Relaxed structures from a DFT study of Cu on Zr's site in ZrO2 (P21/c)

They can include metastable forms, forms that only their symmetry keeps from distorting, and reference structures, such as a clean host or a free molecule. Many lattices were held, and may come from another functional. Learned potentials proposed many of the starting structures, and made any amorphous part.

A supercell with the defect (1 Cu, 96 O and 47 Zr atoms, charge -3), relaxed in r2SCAN:
144
Lattice="-4.2917 -10.4497 -5.2508 4.2917 -10.4497 5.2508 -11.1685 5.2249 5.2802" pbc="T T T"
Zr -3.399 -10.255 -3.742
O -4.982 -9.119 -2.705
O -4.505 -11.772 -2.468
O -4.484 -6.588 -2.508
O -2.627 -14.77 -1.819
O -7.798 -9.572 -1.786
O -2.625 -9.571 -1.818
O -2.654 -4.4 -1.799
Zr -6.068 -10.673 -1.502
Zr -6.041 -5.436 -1.52
Zr -3.83 -13.275 -1.101
Zr -8.974 -8.051 -1.081
Zr -3.818 -8.073 -1.099
O -2.102 -17.386 -0.784
O -7.262 -12.185 -0.79
O -2.114 -12.162 -0.797
O -12.365 -6.974 -0.801
O -7.235 -6.963 -0.806
O -2.091 -6.984 -0.812
O -5.398 -14.392 -0.114
O -0.254 -14.403 -0.117
O -10.533 -9.188 -0.093
O -5.407 -9.183 -0.093
O -0.23 -9.184 -0.115
O -10.526 -3.964 -0.098
O -5.402 -3.954 -0.103
O -0.242 -3.987 -0.111
O -0.194 -19.577 -0.026
O -4.933 -11.719 0.143
O -10.05 -6.498 0.142
O -4.906 -6.493 0.112
O -3.063 -13.941 0.814
O -8.215 -8.704 0.843
O -3.08 -8.726 0.819
O -13.315 -3.547 0.821
O -8.216 -3.475 0.844
O -3.066 -3.504 0.837
Zr -1.318 -18.087 1.106
Zr -6.514 -12.86 1.119
Zr -1.324 -12.835 1.107
Zr -11.652 -7.622 1.12
Zr -6.484 -7.616 1.112
Zr -1.33 -7.635 1.109
Zr -11.651 -2.404 1.119
Zr -6.48 -2.385 1.114
Zr -1.322 -2.355 1.059
Zr -4.24 -15.453 1.535
Zr 0.908 -15.455 1.518
Zr -4.263 -10.238 1.547
Zr -9.403 -5.007 1.544
Zr -4.249 -5.002 1.522
Zr 0.909 -4.991 1.512
Zr -4.256 0.229 1.54
Zr -9.412 -10.232 1.556
Zr 0.999 -10.239 1.568
O -2.517 -16.539 1.828
O -7.678 -11.325 1.831
O -2.548 -11.349 1.833
O -7.658 -6.078 1.798
O -2.526 -6.109 1.814
O -7.677 -0.862 1.816
O -2.554 -0.887 1.848
O -12.802 -6.112 1.861
O -5.805 -14.326 2.524
O -0.669 -14.337 2.503
O -10.97 -9.084 2.541
O -5.836 -9.106 2.528
O -0.779 -9.095 2.513
O -10.971 -3.883 2.536
O -5.822 -3.88 2.52
O -0.666 -3.871 2.511
O -5.83 1.357 2.529
O -0.2 -11.793 2.745
O -5.338 -6.577 2.73
O -0.194 -6.557 2.74
O -5.321 -17.018 2.763
O -5.357 -11.795 2.77
O -10.494 -11.734 2.79
O -10.473 -6.557 2.771
O -10.495 -1.349 2.767
O -5.36 -1.341 2.761
O 1.547 -9.505 3.399
O -3.498 -4.351 3.446
O -8.656 0.895 3.443
O -8.611 -14.798 3.462
O -3.485 -14.792 3.462
O -8.65 -9.587 3.463
O -3.515 -9.589 3.46
O -8.648 -4.36 3.464
Zr -6.916 -15.9 3.739
Zr -1.752 -10.654 3.728
Zr -6.915 -5.455 3.74
Zr -1.767 -5.436 3.727
Zr -6.945 -0.204 3.743
Zr -12.076 -10.669 3.769
Zr -6.931 -10.679 3.763
Zr -12.06 -5.447 3.766
Zr -12.067 -0.227 3.762
Zr 0.455 -8.055 4.143
Zr -9.867 -13.33 4.165
Zr -4.675 -13.274 4.171
Zr 0.529 -13.263 4.165
Zr -9.823 -8.05 4.183
Zr -4.693 -8.055 4.165
Zr -9.831 -2.834 4.18
Zr -4.693 -2.844 4.177
Zr -9.891 2.466 4.152
O 2.234 -12.276 4.44
Cu 2.967 -10.482 4.354
O -8.062 -7.02 4.383
O -2.949 -6.969 4.431
O -8.106 -1.724 4.442
O -8.111 -12.193 4.46
O -2.951 -12.181 4.455
O -6.27 -3.959 5.135
O -6.245 -9.196 5.159
O -1.117 -9.177 5.156
O -5.769 -6.48 5.326
O -10.924 -11.708 5.4
O -5.775 -11.725 5.394
O -0.618 -11.707 5.378
O -10.947 -6.511 5.384
O -0.646 -6.462 5.384
O -10.925 -1.28 5.397
O -5.774 -1.27 5.395
O -10.748 3.809 5.538
O -9.076 -8.741 6.083
O -3.928 -8.701 6.077
O 1.21 -8.698 6.094
O -9.067 -3.457 6.072
O -3.921 -3.505 6.066
O -9.019 1.673 6.072
Zr -7.338 -7.577 6.41
Zr -2.206 -7.599 6.367
Zr -7.336 -2.391 6.395
Zr -5.126 -10.212 6.807
Zr -5.18 -5.031 6.841
O -8.55 -6.125 6.896
O -8.548 -11.358 7.095
O -3.341 -6.067 7.062
O -8.545 -0.889 7.114
O -6.571 -3.762 7.733
O -6.738 -9.143 7.796
O -6.023 -6.673 7.882
